Relaxed surfaces of U3Ni3As4 (I-43d)

Miller indices refer to the conventional cell with roughly a = 8.9 Å. A slab's termination, or an adsorbate's site, needn't be the most stable one. Unless it was free, the lattice is the bulk crystal's, which may come from another functional.

A (100) slab (24 As, 18 Ni and 18 U atoms, net moment 36.4 μB), relaxed in r2SCAN with the first 22 atoms held:
60
Lattice="8.9817 0 0 0 8.9817 0 0 0 28.8925" pbc="T T F"
Ni 4.491 2.245 12.201
U 0 6.736 12.201
As 2.974 6.008 12.595
As 6.008 7.464 12.595
U 3.368 0 13.324
Ni 7.859 0 13.324
Ni 1.123 4.491 13.324
U 5.614 4.491 13.324
As 6.008 1.517 14.052
As 2.974 2.974 14.052
U 0 2.245 14.446
Ni 4.491 6.736 14.446
As 8.254 5.219 14.841
As 0.728 8.254 14.841
Ni 2.245 1.123 15.569
Ni 6.736 3.368 15.569
U 2.245 5.614 15.569
U 6.736 7.859 15.569
As 5.219 5.219 16.297
As 3.763 8.254 16.297
U 4.491 2.245 16.692
Ni 0 6.736 16.692
U 4.491 2.245 8.012
As 7.371 1.696 8.071
As 1.611 2.795 8.071
U 8.257 4.533 8.805
U 0.725 8.939 8.805
Ni 5.833 0.1 9.023
Ni 3.149 4.391 9.023
As 1.688 6.209 9.291
As 7.293 7.263 9.291
Ni 0 2.245 9.928
U 4.491 6.736 10.178
As 3.782 0.623 10.277
As 5.2 3.868 10.277
Ni 6.816 5.588 11.011
Ni 2.166 7.885 11.011
U 6.712 1.188 11.088
U 2.27 3.303 11.088
As 0.665 0.684 11.74
As 8.317 3.807 11.74
As 7.411 1.549 17.087
As 1.571 2.942 17.087
U 7.862 4.562 17.833
U 1.12 8.911 17.833
Ni 5.612 0.034 17.861
Ni 3.37 4.456 17.861
As 1.58 5.952 18.612
As 7.401 7.521 18.612
U 4.491 6.736 18.727
Ni 0 2.245 18.822
As 3.815 0.537 19.474
As 5.167 3.953 19.474
Ni 6.914 5.524 19.835
Ni 2.068 7.948 19.835
U 6.849 1.334 20.066
U 2.133 3.157 20.066
As 0.629 0.721 20.674
As 8.353 3.77 20.674
Ni 4.491 2.245 20.795

A (211) slab (24 As, 18 Ni and 18 U atoms, net moment 36.1 μB), relaxed in r2SCAN with the first 20 atoms held:
60
Lattice="7.7784 0 0 0 12.702 0 0 0 25.6398" pbc="T T F"
As 7.358 1.03 11.377
As 3.469 5.321 11.377
U 4.537 2.382 11.513
U 0.648 3.969 11.513
Ni 1.945 1.588 11.971
Ni 5.834 4.763 11.971
U 1.945 7.939 11.971
U 5.834 11.114 11.971
Ni 7.13 8.733 12.43
Ni 3.241 10.32 12.43
As 3.469 0 13.16
As 7.358 6.351 13.16
As 4.765 8.497 13.21
As 0.876 10.556 13.21
Ni 5.834 0.794 13.346
Ni 1.945 5.557 13.346
As 2.558 3.176 13.805
As 6.447 3.176 13.805
U 0.648 0.794 14.263
U 4.537 5.557 14.263
As 4.654 7.421 7.611
As 0.765 11.632 7.611
U 1.844 8.85 7.995
U 5.733 10.203 7.995
Ni 6.979 7.922 8.434
Ni 3.089 11.131 8.434
U 7.3 1.495 8.467
U 3.411 4.856 8.467
Ni 4.497 2.326 9.019
Ni 0.608 4.025 9.019
As 4.806 0.013 9.184
As 0.917 6.338 9.184
As 2.163 2.228 9.458
As 6.052 4.123 9.458
Ni 3.232 7.19 9.7
Ni 7.121 11.863 9.7
As 3.8 9.537 10.191
As 7.689 9.516 10.191
U 5.863 7.072 10.528
U 1.974 11.981 10.528
As 2.205 7.32 15.014
As 6.094 11.733 15.014
U 7.141 8.731 15.24
U 3.252 10.322 15.24
U 4.502 1.653 15.626
U 0.613 4.698 15.626
Ni 4.609 7.932 15.587
Ni 0.72 11.121 15.587
Ni 1.848 2.314 16.167
Ni 5.737 4.038 16.167
Ni 0.611 7.19 16.811
Ni 4.501 11.863 16.811
As 2.213 0.021 16.861
As 7.233 2.165 16.89
As 3.344 4.186 16.89
As 6.102 6.33 16.861
As 1.194 9.503 17.487
As 5.083 9.55 17.487
U 3.302 7.179 17.731
U 7.191 11.874 17.731

A (110) slab (16 As, 12 Ni and 12 U atoms, net moment 24.4 μB), relaxed in r2SCAN:
40
Lattice="7.7784 0 0 -2.5928 7.3335 0 0 0 28.122" pbc="T T F"
As 4.744 3.223 7.907
As 0.809 1.281 8.646
U 1.95 4.017 8.618
Ni -0.787 3.161 8.687
Ni 3.225 1.693 9.235
U -1.914 5.669 9.256
As 0.97 6.691 9.766
U 5.836 1.416 10.147
Ni 3.224 5.891 10.269
As 3.861 3.611 10.903
As -0.069 3.713 10.918
U 1.972 1.374 11.616
Ni -0.628 5.991 11.678
As 4.824 6.773 11.87
Ni -0.622 1.83 12.498
U 1.934 5.466 12.472
As 4.774 1.236 13.071
Ni 3.231 3.183 13.277
U 5.85 4.108 13.283
As 0.893 3.006 14.058
As -0.403 6.673 14.064
U 7.146 0.441 14.839
Ni 1.934 6.85 14.845
As 3.478 4.903 15.051
Ni -1.918 5.497 15.624
U 3.23 1.799 15.65
As 6.12 3.107 16.252
Ni 0.669 2.324 16.444
U 0.675 5.041 16.506
As 1.228 0.046 17.204
As 2.564 7.278 17.219
Ni 4.52 2.225 17.854
U 4.54 5.083 17.975
As 2.267 3.025 18.356
U -0.618 2.003 18.866
Ni 1.928 5.36 18.887
Ni -2.083 6.828 19.435
U 3.246 0.35 19.504
As -0.487 4.948 19.476
As 3.448 6.89 20.215

A (310) slab (32 As, 24 Ni and 24 U atoms, net moment 49.9 μB), relaxed in r2SCAN with the first 32 atoms held:
80
Lattice="8.9817 0 0 -4.4908 14.2013 0 0 0 26.5315" pbc="T T F"
U -2.245 7.456 11.615
U 0 11.006 11.615
As 0.728 1.919 11.721
As 3.763 6.64 11.759
As 1.517 13.741 11.759
U 1.123 4.97 11.97
Ni 5.614 4.97 11.97
As 3.763 3.301 12.181
As 0.728 8.022 12.22
As -2.974 10.401 12.181
U 6.736 2.485 12.325
U 4.491 13.136 12.325
Ni 4.491 1.065 13.035
Ni 2.245 11.716 13.035
As -1.517 13.28 13.141
Ni -1.123 9.231 13.391
U 3.368 9.231 13.391
As -1.517 5.181 13.64
Ni 0 3.195 13.746
Ni 2.245 6.746 13.746
U 2.245 1.775 14.456
U 4.491 5.325 14.456
As 8.254 0.96 14.6
As 6.008 8.06 14.6
As 0.728 10.44 14.561
Ni -3.368 13.491 14.811
U 1.123 13.491 14.811
As 1.517 4.721 15.022
As 3.763 11.822 15.022
As 5.219 2.341 15.06
U 0 7.456 15.166
U -2.245 11.006 15.166
U -1.385 6.416 7.884
As 2.91 2.336 8.011
Ni 3.202 6.444 8.028
Ni 4.325 0.437 8.352
Ni 6.764 3.882 8.441
As 5.083 7.716 8.582
U 0.15 2.428 8.787
As 1.344 5.228 8.787
As -0.692 12.343 8.805
As 6.187 1.704 9.018
U 2.27 13.015 9.019
As -0.608 8.862 9.109
U -3.095 10.596 9.134
Ni 0.924 10.626 9.327
U 4.459 4.456 9.385
As -3.859 13.614 9.368
U 2.23 8.035 9.666
Ni 2.254 3.275 10.221
Ni -0.022 6.728 10.218
As 7.445 4.815 10.415
U 3.346 0.669 10.515
Ni 7.866 0.705 10.604
As 2.97 10.732 10.675
Ni 4.586 8.843 10.815
Ni -2.222 12.413 10.876
Ni 4.541 9.603 15.803
Ni 6.752 6.063 15.926
As 2.942 7.78 16.129
Ni 3.383 3.55 16.185
U 7.84 3.595 16.248
As -1.529 13.625 16.41
Ni 6.773 1.081 16.52
Ni 0.023 11.788 16.513
U 2.216 10.513 17.207
As 5.124 4.844 17.41
Ni 0.861 7.927 17.447
U 4.461 13.809 17.363
As -0.684 9.712 17.532
As 1.541 2.587 17.61
U 5.976 8.005 17.638
U 2.28 5.474 17.762
As 1.517 13.286 17.819
As 4.982 10.739 17.936
U 4.657 1.717 17.975
As -0.649 6.144 17.959
Ni 2.43 0.639 18.26
Ni -0.249 3.875 18.508
As 7.516 1.843 18.726

A (321) slab (40 As, 30 Ni and 30 U atoms, net moment 60 μB), relaxed in r2SCAN with the first 36 atoms held:
100
Lattice="7.7784 0 0 -2.5928 19.4027 0 0 0 27.4223" pbc="T T F"
As -1.717 14.983 11.822
Ni 5.834 2.599 11.911
U 1.945 9.875 11.911
As 0.876 17.099 12.178
U 1.945 5.717 12.511
Ni 3.241 17.844 12.511
As -0.42 11.518 13.022
Ni -0.648 6.41 13.111
U 5.834 8.835 13.111
As 2.558 0.693 13.411
As 6.447 0.693 13.411
Ni 1.945 3.118 13.411
As -0.42 3.933 13.378
Ni 3.241 7.969 13.411
U 4.537 12.82 13.411
U -1.945 17.67 13.411
Ni 1.945 11.953 13.711
U 0.648 14.379 13.711
As 4.765 6.031 13.833
As 3.469 15.732 13.833
As 0.876 8.053 14.222
U 4.537 2.945 14.311
Ni -1.945 15.072 14.311
As 3.469 10.17 14.579
Ni 5.834 10.914 14.911
U 1.945 18.19 14.911
As 2.172 4.588 15.422
U 0.648 1.906 15.511
Ni -0.648 18.883 15.511
Ni 5.834 1.039 15.812
U -0.648 5.89 15.812
U 0.648 10.741 15.812
As -1.332 13.166 15.812
As 2.558 13.166 15.812
Ni 1.945 15.591 15.812
As -0.42 16.406 15.779
U 4.551 19.394 8.049
As 4.675 6.028 8.144
As 2.197 17.703 8.371
Ni 4.506 0.661 8.527
U 3.413 3.324 8.498
As 5.143 14.465 8.569
U 3 12.357 8.73
As 1.181 14.54 8.69
U 1.903 7.399 8.771
Ni 4.483 16.814 8.78
As 2.155 0.529 8.921
Ni 0.614 2.405 8.867
As 0.819 10.257 8.912
Ni -0.782 6.425 9.048
U 5.701 8.728 9.019
As 6.048 2.414 9.334
As 0.92 4.682 9.439
U -0.506 16.742 9.381
Ni 3.188 9.67 9.573
Ni 3.25 5.409 10.138
U -0.627 12.731 10.06
U 3.235 15.757 10.637
Ni 4.506 13.393 10.736
As 4.821 18.349 10.689
U 5.893 5.144 10.913
As 4.797 10.95 10.874
U 4.529 0.343 11.028
As -0.089 7.643 11.045
Ni -0.674 10.034 10.983
As 3.805 7.645 11.056
Ni 0.691 14.924 11.097
U 0.654 1.881 11.303
Ni -0.633 18.866 11.258
As 3.486 3.295 11.454
As 2.172 12.984 11.495
Ni 4.561 5.02 16.087
U 3.232 7.439 16.168
As 6.093 8.859 16.216
As 4.779 18.55 16.228
As 3.509 1.115 16.439
Ni 0.697 8.173 16.655
U 4.5 15.375 16.789
As 6.027 3.237 17.004
Ni 0.553 3.891 17.317
U 4.511 11.305 17.279
U 0.581 14.346 17.899
Ni 4.497 8.64 17.998
Ni 1.788 11.821 17.961
As 2.268 17.107 17.976
U -0.569 18.349 18.114
U 3.213 3.966 18.199
As 1.114 6.187 18.174
As 5.058 6.263 18.245
As 2.208 9.472 18.205
Ni 4.684 17.414 18.332
U 5.855 0.564 18.444
Ni 5.731 13.581 18.446
Ni 3.057 1.426 18.624
As -0.567 11.595 18.658
As 0.819 1.907 18.766
U -0.59 8.471 18.917
As 3.339 13.481 18.851
As -1.682 15.798 19.376
Ni 0.535 16.551 19.44

A (321) slab (40 As, 30 Ni and 30 U atoms, net moment 62 μB), relaxed in r2SCAN with the first 36 atoms held:
100
Lattice="7.7784 0 0 -2.5928 19.4027 0 0 0 27.4223" pbc="T T F"
As -1.717 14.983 11.822
Ni 5.834 2.599 11.911
U 1.945 9.875 11.911
As 0.876 17.099 12.178
U 1.945 5.717 12.511
Ni 3.241 17.844 12.511
As -0.42 11.518 13.022
Ni -0.648 6.41 13.111
U 5.834 8.835 13.111
As 2.558 0.693 13.411
As 6.447 0.693 13.411
Ni 1.945 3.118 13.411
As -0.42 3.933 13.378
Ni 3.241 7.969 13.411
U 4.537 12.82 13.411
U -1.945 17.67 13.411
Ni 1.945 11.953 13.711
U 0.648 14.379 13.711
As 4.765 6.031 13.833
As 3.469 15.732 13.833
As 0.876 8.053 14.222
U 4.537 2.945 14.311
Ni -1.945 15.072 14.311
As 3.469 10.17 14.579
Ni 5.834 10.914 14.911
U 1.945 18.19 14.911
As 2.172 4.588 15.422
U 0.648 1.906 15.511
Ni -0.648 18.883 15.511
Ni 5.834 1.039 15.812
U -0.648 5.89 15.812
U 0.648 10.741 15.812
As -1.332 13.166 15.812
As 2.558 13.166 15.812
Ni 1.945 15.591 15.812
As -0.42 16.406 15.779
U 4.555 19.39 8.05
As 4.672 6.026 8.141
As 2.195 17.7 8.362
Ni 4.507 0.653 8.545
U 3.408 3.33 8.496
As 5.134 14.467 8.569
U 3 12.358 8.735
As 1.176 14.539 8.693
U 1.901 7.395 8.771
Ni 4.483 16.819 8.784
As 2.155 0.528 8.922
Ni 0.611 2.402 8.865
As 0.823 10.257 8.913
Ni -0.78 6.418 9.044
U 5.705 8.726 9.018
As 6.044 2.413 9.332
As 0.92 4.678 9.449
U -0.511 16.743 9.381
Ni 3.182 9.663 9.579
U -0.635 12.73 10.049
Ni 3.244 5.421 10.146
U 3.228 15.757 10.64
Ni 4.504 13.391 10.744
As 4.82 18.351 10.69
U 5.89 5.145 10.913
As 4.794 10.95 10.869
U 4.524 0.342 11.029
As -0.087 7.641 11.044
Ni -0.674 10.033 10.986
As 3.806 7.646 11.056
Ni 0.684 14.921 11.097
U 0.657 1.884 11.3
Ni -0.635 18.866 11.26
As 3.488 3.297 11.453
As 2.158 12.991 11.504
Ni 4.566 5.02 16.083
U 3.24 7.442 16.162
As 6.102 8.846 16.209
As 4.78 18.571 16.237
As 3.515 1.111 16.439
Ni 0.706 8.159 16.656
U 4.503 15.42 16.74
As 6.023 3.238 17.003
Ni 0.543 3.888 17.321
U 4.549 11.26 17.274
Ni 1.793 11.84 17.945
U 0.563 14.366 17.878
Ni 4.509 8.634 18.01
As 2.247 17.127 17.979
U -0.593 18.373 18.128
U 3.206 3.977 18.198
As 1.107 6.185 18.177
As 5.055 6.257 18.245
As 2.212 9.472 18.204
Ni 5.748 13.597 18.283
Ni 4.652 17.423 18.34
U 5.842 0.58 18.452
Ni 3.059 1.45 18.616
As -0.552 11.577 18.639
As 3.356 13.467 18.731
As 0.815 1.897 18.783
U -0.578 8.496 18.919
As -1.709 15.79 19.346
Ni 0.512 16.546 19.429

A (321) slab (40 As, 30 Ni and 30 U atoms, net moment 62.1 μB), relaxed in r2SCAN with the first 40 atoms held:
100
Lattice="7.7784 0 0 -2.5928 19.4027 0 0 0 27.0896" pbc="T T F"
U 0.648 1.906 11.311
Ni -0.648 18.883 11.311
As 3.469 3.259 11.432
As 2.172 12.96 11.432
As -1.717 14.983 11.822
Ni 5.834 2.599 11.911
U 1.945 9.875 11.911
As 0.876 17.099 12.178
U 1.945 5.717 12.511
Ni 3.241 17.844 12.511
As -0.42 11.518 13.022
Ni -0.648 6.41 13.111
U 5.834 8.835 13.111
As 2.558 0.693 13.411
As 6.447 0.693 13.411
Ni 1.945 3.118 13.411
As -0.42 3.933 13.378
Ni 3.241 7.969 13.411
U 4.537 12.82 13.411
U -1.945 17.67 13.411
Ni 1.945 11.953 13.711
U 0.648 14.379 13.711
As 4.765 6.031 13.833
As 3.469 15.732 13.833
As 0.876 8.053 14.222
U 4.537 2.945 14.311
Ni -1.945 15.072 14.311
As 3.469 10.17 14.579
Ni 5.834 10.914 14.911
U 1.945 18.19 14.911
As 2.172 4.588 15.422
U 0.648 1.906 15.511
Ni -0.648 18.883 15.511
Ni 5.834 1.039 15.812
U -0.648 5.89 15.812
U 0.648 10.741 15.812
As -1.332 13.166 15.812
As 2.558 13.166 15.812
Ni 1.945 15.591 15.812
As -0.42 16.406 15.779
Ni 0.703 12.284 7.969
U 4.563 19.384 8.037
As 4.682 5.994 8.141
As 2.223 17.683 8.385
U 3.403 3.31 8.481
Ni 4.497 0.635 8.551
As 1.181 14.547 8.558
As 5.217 14.474 8.577
U 1.937 7.351 8.748
U 3.096 12.369 8.713
As 0.767 10.121 8.835
Ni 4.55 16.84 8.789
As 2.15 0.517 8.935
Ni 0.609 2.386 8.859
U 5.685 8.712 9.012
Ni -0.782 6.396 9.068
As 6.042 2.402 9.322
As 0.921 4.662 9.424
U -0.502 16.755 9.382
Ni 3.158 9.701 9.54
Ni 3.247 5.396 10.148
U -0.631 12.723 10.153
U 3.229 15.759 10.617
Ni 4.531 13.334 10.706
As 4.821 18.359 10.694
U 5.878 5.132 10.914
As 4.788 10.905 10.883
U 4.53 0.332 11.022
As -0.085 7.637 11.036
Ni -0.673 10.046 10.963
Ni 0.704 14.912 11.037
As 3.795 7.641 11.052
Ni 4.55 5.039 16.094
U 3.241 7.424 16.161
As 6.113 8.844 16.207
As 4.799 18.571 16.242
As 3.51 1.088 16.467
Ni 0.718 8.161 16.649
U 4.496 15.439 16.723
As 6.011 3.238 16.991
Ni 0.548 3.894 17.311
U 4.539 11.237 17.257
U 0.61 14.402 17.946
As 2.156 17.06 17.929
Ni 4.553 8.612 18.009
Ni 1.765 11.801 18.002
U 3.2 3.943 18.198
As 1.1 6.188 18.171
As 2.232 9.443 18.216
Ni 5.716 13.585 18.236
U -0.556 18.276 18.173
As 5.048 6.239 18.262
Ni 4.554 17.422 18.315
U 5.844 0.549 18.442
Ni 3.018 1.365 18.639
As -0.578 11.6 18.665
As 3.348 13.45 18.7
As 0.799 1.921 18.788
U -0.541 8.567 18.914
As -1.668 15.826 19.206

A (211) slab (24 As, 18 Ni and 18 U atoms, net moment 37.7 μB), relaxed in r2SCAN with the first 24 atoms held:
60
Lattice="7.7784 0 0 0 12.702 0 0 0 25.9619" pbc="T T F"
Ni 3.241 7.145 10.918
Ni 7.13 11.908 10.918
As 3.854 9.527 11.377
As 7.743 9.527 11.377
U 5.834 7.145 11.835
U 1.945 11.908 11.835
As 7.358 1.03 12.616
As 3.469 5.321 12.616
U 4.537 2.382 12.752
U 0.648 3.969 12.752
Ni 1.945 1.588 13.21
Ni 5.834 4.763 13.21
U 1.945 7.939 13.21
U 5.834 11.114 13.21
Ni 7.13 8.733 13.668
Ni 3.241 10.32 13.668
As 3.469 0 14.399
As 7.358 6.351 14.399
As 4.765 8.497 14.449
As 0.876 10.556 14.449
Ni 5.834 0.794 14.585
Ni 1.945 5.557 14.585
As 2.558 3.176 15.044
As 6.447 3.176 15.044
As 5.068 2.957 7.732
As 1.179 3.394 7.732
U 2.927 1.071 8.258
U 6.817 5.28 8.258
As 4.731 7.37 8.822
As 0.842 11.683 8.822
U 1.912 8.839 9.194
U 5.801 10.214 9.194
U 7.181 1.642 9.462
U 3.292 4.709 9.462
Ni 7.068 7.825 9.59
Ni 3.178 11.228 9.59
Ni 4.543 2.37 10.073
Ni 0.654 3.981 10.073
As 4.809 0.019 10.578
As 0.92 6.332 10.578
As 2.167 2.197 10.848
As 6.056 4.154 10.848
U 0.665 1.006 15.715
U 4.554 5.345 15.715
As 2.279 7.373 16.402
U 7.181 8.735 16.378
U 3.292 10.318 16.378
As 6.168 11.68 16.402
Ni 4.691 7.846 16.717
Ni 0.802 11.207 16.717
U 4.394 1.61 16.822
U 0.505 4.741 16.822
Ni 0.579 6.99 17.976
Ni 4.469 12.063 17.976
Ni 1.479 2.076 18.052
As 6.948 2.46 18.08
As 3.059 3.891 18.08
Ni 5.368 4.275 18.052
As 6.054 6.512 18.124
As 2.164 12.541 18.124

A (411) slab (40 As, 30 Ni and 30 U atoms, net moment 60.4 μB), relaxed in r2SCAN with the first 40 atoms held:
100
Lattice="12.702 0 0 -6.351 13.4725 0 0 0 26.6129" pbc="T T F"
Ni 2.382 5.239 11.415
U -5.557 11.976 11.415
As 11.672 0.991 11.522
As 2.146 7.727 11.522
As -3.176 10.014 11.493
U 1.588 2.62 11.679
Ni 7.939 2.62 11.679
U 8.733 0 11.944
Ni 7.145 6.736 11.944
As 0 5.219 12.18
Ni 3.969 1.497 12.473
U -0.794 8.233 12.473
As 4.205 3.985 12.581
As 9.527 6.271 12.552
As 1.03 10.721 12.581
U -1.588 12.35 12.738
Ni 4.763 12.35 12.738
Ni -0.794 2.994 13.003
U 3.969 9.73 13.003
As 6.351 1.477 13.238
U 7.145 4.491 13.532
Ni -3.969 11.227 13.532
As 2.146 0.243 13.639
As 9.527 2.529 13.61
As 5.321 6.979 13.639
Ni 1.588 8.607 13.796
U 7.939 8.607 13.796
U 2.382 5.988 14.061
Ni 0.794 12.724 14.061
As 6.351 11.207 14.297
U 11.908 0.748 14.59
Ni -2.382 7.485 14.59
As 1.03 3.237 14.698
As -2.146 9.973 14.698
As 3.176 12.259 14.669
U -1.588 4.865 14.855
Ni 4.763 4.865 14.855
U 3.969 2.245 15.12
Ni 5.557 8.982 15.12
As 0 7.464 15.355
U 2.445 1.64 7.952
As -5.282 12.296 8.293
As -2.264 5.506 8.422
Ni 10.358 3.124 8.554
U 11.157 0.238 8.737
As -0.018 2.812 8.738
Ni 4.655 0.249 8.753
U -2.522 11.281 8.845
Ni 5.482 4.589 9.1
As 3.183 4.221 9.159
U 0.569 5.726 9.248
As 8.51 1.757 9.283
As -0.987 8.521 9.346
Ni 2.341 12.84 9.543
Ni -4.721 10.261 9.66
U 8.844 7.451 9.815
U 1.532 9.998 9.769
As 0.032 12.549 9.826
Ni 0.801 0.753 9.894
U 5.661 2.191 10.308
As 7.405 4.81 10.444
As 4.139 11.436 10.42
As 3.139 0.345 10.526
Ni -1.567 6.393 10.649
Ni 4.006 9.037 10.601
U 4.781 6.287 10.804
As 6.348 8.829 10.778
U 10.272 3.73 10.87
Ni -0.834 10.492 10.888
Ni 8.682 3.659 15.633
U 0.882 10.472 15.611
As 8.525 6.047 15.749
As -0.928 12.931 15.74
Ni 1.589 1.126 15.924
U 8.102 1.101 15.928
As 3.303 8.71 15.926
Ni 0.792 5.23 16.092
U -3.894 12.036 16.228
As 6.392 3.627 16.432
Ni 8.546 8.207 16.369
U 5.702 6.587 16.638
As 10.558 2.648 16.803
As 3.139 4.914 16.808
U 4.762 11.259 16.795
Ni -1.493 10.825 16.887
Ni 5.506 1.457 16.999
Ni 10.59 0.417 17.393
As 6.809 9.239 17.352
U -2.055 8.249 17.526
As 0.156 0.004 17.631
Ni 2.258 10.26 17.613
U 0.672 2.937 17.67
As 3.237 1.193 17.822
U 1.623 7.274 17.774
As 2.34 12.611 18.048
As -0.661 5.56 18.052
Ni -5.215 11.357 18.108
As 0.138 9.778 18.539
U -0.679 12.595 18.683
As -2.985 10.879 18.832

A (110) slab (16 As, 12 Ni and 12 U atoms, net moment 24.8 μB), relaxed in r2SCAN with the first 15 atoms held:
40
Lattice="7.7784 0 0 -2.5928 7.3335 0 0 0 27.564" pbc="T T F"
As -0.42 4.906 11.444
U 3.241 0.458 11.679
Ni -1.945 6.875 11.679
As 4.765 3.022 12.473
As 3.469 6.689 12.473
Ni -0.648 3.208 13.267
U 1.945 4.125 13.267
As 0.876 1.239 13.503
Ni 3.241 1.833 14.061
U -1.945 5.5 14.061
As 0.876 6.739 14.619
U 5.834 1.375 14.855
Ni 3.241 5.958 14.855
As -0.035 3.667 15.649
As 3.854 3.667 15.649
U 3.303 1.662 7.856
Ni 5.714 5.354 7.936
As 6.002 3.018 8.08
Ni 0.588 2.467 8.589
U 0.41 5.148 8.693
As 1.081 0.076 8.972
As 2.485 7.206 9.271
Ni 4.584 2.279 10.074
U 4.586 5.043 10.144
As 2.231 3.127 10.19
U 7.142 1.794 10.808
Ni 1.932 5.482 10.922
Ni -0.645 5.969 16.393
U 2.074 1.392 16.584
As 4.813 6.777 16.586
Ni -0.635 1.828 17.154
U 1.951 5.419 17.282
As 4.838 1.375 17.96
U 5.879 4.186 18.033
Ni 3.231 3.311 18.196
As 0.824 2.907 18.83
As -0.37 6.564 18.806
Ni 1.96 6.784 19.286
U 7.379 0.32 19.388
As 3.618 5.114 19.757

A (100) slab (24 As, 18 Ni and 18 U atoms, net moment 36.2 μB), relaxed in r2SCAN with the first 24 atoms held:
60
Lattice="8.9817 0 0 0 8.9817 0 0 0 28.498" pbc="T T F"
As 5.219 5.219 11.806
As 3.763 8.254 11.806
U 4.491 2.245 12.201
Ni 0 6.736 12.201
As 7.464 1.517 12.595
As 1.517 2.974 12.595
U 1.123 0 13.324
Ni 5.614 0 13.324
Ni 3.368 4.491 13.324
U 7.859 4.491 13.324
As 1.517 6.008 14.052
As 7.464 7.464 14.052
Ni 0 2.245 14.446
U 4.491 6.736 14.446
As 3.763 0.728 14.841
As 5.219 3.763 14.841
U 6.736 1.123 15.569
U 2.245 3.368 15.569
Ni 6.736 5.614 15.569
Ni 2.245 7.859 15.569
As 0.728 0.728 16.297
As 8.254 3.763 16.297
Ni 4.491 2.245 16.692
U 0 6.736 16.692
Ni 4.491 2.245 8.01
U 0 6.736 8.003
As 2.905 6.089 8.114
As 6.077 7.383 8.114
U 5.341 4.563 8.826
U 3.641 8.91 8.826
Ni 1.231 4.57 9.046
Ni 7.75 8.902 9.046
As 6.176 1.617 9.42
As 2.805 2.874 9.42
Ni 4.491 6.736 9.99
U 0 2.245 10.165
As 8.22 5.129 10.285
As 0.762 8.343 10.285
Ni 2.314 1.1 11.002
Ni 6.668 3.391 11.002
U 2.214 5.609 11.104
U 6.768 7.864 11.104
As 2.931 6.046 17.104
As 6.051 7.427 17.104
U 3.389 0.083 17.816
U 5.592 4.408 17.816
Ni 1.141 4.522 17.841
Ni 7.84 8.951 17.841
As 6.091 1.507 18.608
As 2.89 2.984 18.608
U 0 2.245 18.73
Ni 4.491 6.736 18.87
As 8.446 5.076 19.558
As 0.536 8.396 19.558
Ni 2.359 0.886 19.837
Ni 6.623 3.605 19.837
U 2.243 6.02 20.034
U 6.738 7.453 20.034
As 4.911 5.071 20.629
As 4.071 8.401 20.629

A (100) slab (24 As, 18 Ni and 18 U atoms, net moment 37.2 μB), relaxed in r2SCAN with the first 24 atoms held:
60
Lattice="8.9817 0 0 0 8.9817 0 0 0 28.498" pbc="T T F"
As 5.219 5.219 11.806
As 3.763 8.254 11.806
U 4.491 2.245 12.201
Ni 0 6.736 12.201
As 7.464 1.517 12.595
As 1.517 2.974 12.595
U 1.123 0 13.324
Ni 5.614 0 13.324
Ni 3.368 4.491 13.324
U 7.859 4.491 13.324
As 1.517 6.008 14.052
As 7.464 7.464 14.052
Ni 0 2.245 14.446
U 4.491 6.736 14.446
As 3.763 0.728 14.841
As 5.219 3.763 14.841
U 6.736 1.123 15.569
U 2.245 3.368 15.569
Ni 6.736 5.614 15.569
Ni 2.245 7.859 15.569
As 0.728 0.728 16.297
As 8.254 3.763 16.297
Ni 4.491 2.245 16.692
U 0 6.736 16.692
Ni 4.491 2.245 8.01
U 0 6.736 8.009
As 2.91 6.107 8.102
As 6.071 7.366 8.102
U 5.338 4.558 8.836
U 3.643 8.914 8.836
Ni 1.249 4.6 9.018
Ni 7.732 8.872 9.018
As 6.193 1.626 9.401
As 2.789 2.865 9.401
Ni 4.491 6.736 9.982
U 0 2.245 10.119
As 8.227 5.108 10.287
As 0.754 8.365 10.287
Ni 2.343 1.114 11.052
Ni 6.639 3.377 11.052
U 2.214 5.613 11.099
U 6.767 7.86 11.099
As 2.925 6.057 17.104
As 6.057 7.415 17.104
U 3.415 0.084 17.808
U 5.567 4.407 17.808
Ni 1.139 4.535 17.853
Ni 7.842 8.938 17.853
As 6.102 1.515 18.651
U 0 2.245 18.745
As 2.88 2.975 18.651
Ni 4.491 6.736 18.869
As 8.456 5.058 19.585
As 0.526 8.415 19.585
Ni 2.39 0.842 19.845
Ni 6.592 3.649 19.845
U 2.215 6.051 20.035
U 6.767 7.421 20.035
As 4.831 5.041 20.618
As 4.151 8.432 20.618
